Relaxed structures from a DFT study of these cases:
- a 2-atom Al cluster on bare β-Si3N4(0001)
- a single Al adatom on bare β-Si3N4(0001)
- a 3-atom Al cluster on bare β-Si3N4(0001)
- a 4-atom Al cluster on bare β-Si3N4(0001)
- a 5-atom Al cluster on bare β-Si3N4(0001)
- a 6-atom Al cluster on bare β-Si3N4(0001)

They can include metastable forms and reference structures, such as a clean host or a free molecule. Learned potentials proposed many of the starting structures, and made any amorphous part.

A slab (Al6H18N60Si45), relaxed in rev-vdW-DF2 with the first 60 atoms held:
129
Lattice="13.1581 0 0 -6.5791 11.3953 0 0 0 25.8" pbc="T T F"
H 10.907 0.976 2
H 6.859 1.36 2
H 1.971 1.461 2
H 4.328 4.775 2
H 0.28 5.159 2
H 8.55 5.26 2
H -2.251 8.573 2
H 6.859 8.957 2
H 1.971 9.058 2
H 4.547 1.866 2.36
H -0.658 2.726 2.36
H 9.269 3.005 2.36
H -2.032 5.664 2.36
H 5.922 6.525 2.36
H 2.69 6.803 2.36
H 4.547 9.463 2.36
H -0.657 10.323 2.36
H -3.889 10.601 2.36
N 8.772 0 3.197
Si 10.487 0.212 3.197
Si 7.731 1.379 3.197
Si 1.52 2.207 3.197
N -0.204 2.392 3.197
N 4.609 2.426 3.197
N 8.752 2.779 3.197
N 2.193 3.798 3.197
Si 3.908 4.011 3.197
Si 1.152 5.177 3.197
Si 8.099 6.006 3.197
N -1.97 6.225 3.197
N 6.376 6.19 3.197
N 2.173 6.577 3.197
N -4.386 7.597 3.197
Si -2.672 7.809 3.197
Si 7.731 8.975 3.197
Si 1.52 9.804 3.197
N -0.204 9.989 3.197
N 4.609 10.023 3.197
N -4.406 10.375 3.197
N 4.386 0 4.649
N 10.985 1.02 4.649
N 1.97 1.372 4.649
N 6.782 1.406 4.649
Si 5.059 1.591 4.649
Si -1.152 2.42 4.649
Si 9.251 3.586 4.649
N -2.193 3.798 4.649
N 4.406 4.818 4.649
N 0.203 5.205 4.649
N 8.549 5.171 4.649
Si -1.52 5.39 4.649
Si 5.427 6.218 4.649
Si 2.672 7.384 4.649
N 4.386 7.597 4.649
N -2.173 8.617 4.649
N 1.97 8.969 4.649
N 6.782 9.003 4.649
Si 5.059 9.188 4.649
Si -1.152 10.017 4.649
Si -3.908 11.183 4.649
Si 10.478 0.216 6.083
Si 7.734 1.399 6.094
Si 1.475 2.212 6.082
N -0.25 2.368 6.133
N 4.646 2.394 6.138
N 8.73 2.825 6.134
N 2.198 3.79 6.136
Si 3.921 3.98 6.086
Si 1.152 5.191 6.12
Si 8.088 6.002 6.091
N -1.952 6.208 6.13
N 6.353 6.16 6.12
N 2.204 6.579 6.11
N 8.769 7.588 6.126
Si -2.656 7.796 6.118
Si 7.747 8.983 6.109
Si 1.499 9.784 6.139
N -0.229 10.005 6.117
N 4.614 10.033 6.08
N -4.404 10.398 6.101
N 2.187 11.394 6.147
N 1.984 1.417 7.545
N -2.241 8.655 7.542
Si 5.127 9.23 7.521
N 10.924 0.99 7.584
N 6.796 1.289 7.571
N 4.378 4.803 7.574
N 0.245 5.17 7.576
N 8.536 5.235 7.61
Si -1.491 5.404 7.649
Si 5.422 6.199 7.615
Si 2.681 7.376 7.598
N 4.426 7.627 7.638
N 1.969 8.963 7.592
N 6.836 9.052 7.558
Si -1.15 9.991 7.611
Si -3.995 11.179 7.591
Si 5.082 1.592 7.675
Si -1.183 2.411 7.678
Si 9.217 3.603 7.687
N 10.944 3.814 7.658
N -2.246 11.387 7.813
Si 7.974 1.367 8.821
Si 3.818 3.768 8.824
Si 7.964 6.3 8.816
Si 3.842 11.337 8.84
Si 1.33 2.324 8.856
N 2.319 6.516 9.035
N -0.207 9.947 9.031
N 4.654 9.925 9.023
N -0.267 2.353 9.095
N 4.612 2.377 9.102
N 8.741 2.765 9.071
Si 1.124 5.248 9.133
N -1.843 6.346 9.066
N 6.319 6.386 9.076
Si -2.605 7.913 9.118
N -4.461 10.469 9.087
Si 7.612 9.095 9.203
Si 1.468 9.598 9.205
N 2.179 3.764 9.296
N -4.367 7.682 9.269
N 2.202 11.321 9.317
Al 5.383 8.128 10.013
Al -2.973 11.127 10.069
Al -0.522 6.452 10.397
Al 2.831 7.608 10.534
Al -1.133 9.366 10.602
Al 0.855 8.435 11.89
